Relaxed structures: Na2VS2F

Hydrostatic pressure was applied to Na2VS2F. The atoms and the lattice relaxed at each pressure.

Na2VS2F (C2/m), at 4 GPa, spin-polarized, relaxed in PBEsol:
{"group": "C2/m", "cell": {"a": 5.735, "b": 3.29, "c": 9.202, "beta": 90.06}, "sites": [["F", "2c", 0, 0, 0.5], ["Na", "4i", 0.1667, 0.5, 0.3615], ["S", "4i", 0.1663, 0.5, 0.8479], ["V", "2a", 0, 0, 0]]}

Na2VS2F (C2/m), at 4 GPa, spin-polarized, relaxed in HSE06:
{"group": "C2/m", "cell": {"a": 5.997, "b": 3.445, "c": 8.97, "beta": 90.21}, "sites": [["F", "2c", 0, 0, 0.5], ["Na", "4i", 0.1669, 0.5, 0.637], ["S", "4i", 0.1651, 0.5, 0.1533], ["V", "2a", 0, 0, 0]]}

Na2VS2F (C2/m), at 8 GPa, spin-polarized, relaxed in PBEsol:
{"group": "C2/m", "cell": {"a": 5.61, "b": 3.226, "c": 9.113, "beta": 90.08}, "sites": [["F", "2c", 0, 0, 0.5], ["Na", "4i", 0.1666, 0.5, 0.363], ["S", "4i", 0.1666, 0.5, 0.8451], ["V", "2a", 0, 0, 0]]}

Na2VS2F (C2/m), at 16 GPa, spin-polarized, relaxed in PBEsol:
{"group": "C2/m", "cell": {"a": 5.432, "b": 3.135, "c": 8.974, "beta": 90.04}, "sites": [["F", "2c", 0, 0, 0.5], ["Na", "4i", 0.1666, 0.5, 0.3651], ["S", "4i", 0.1668, 0.5, 0.8413], ["V", "2a", 0, 0, 0]]}
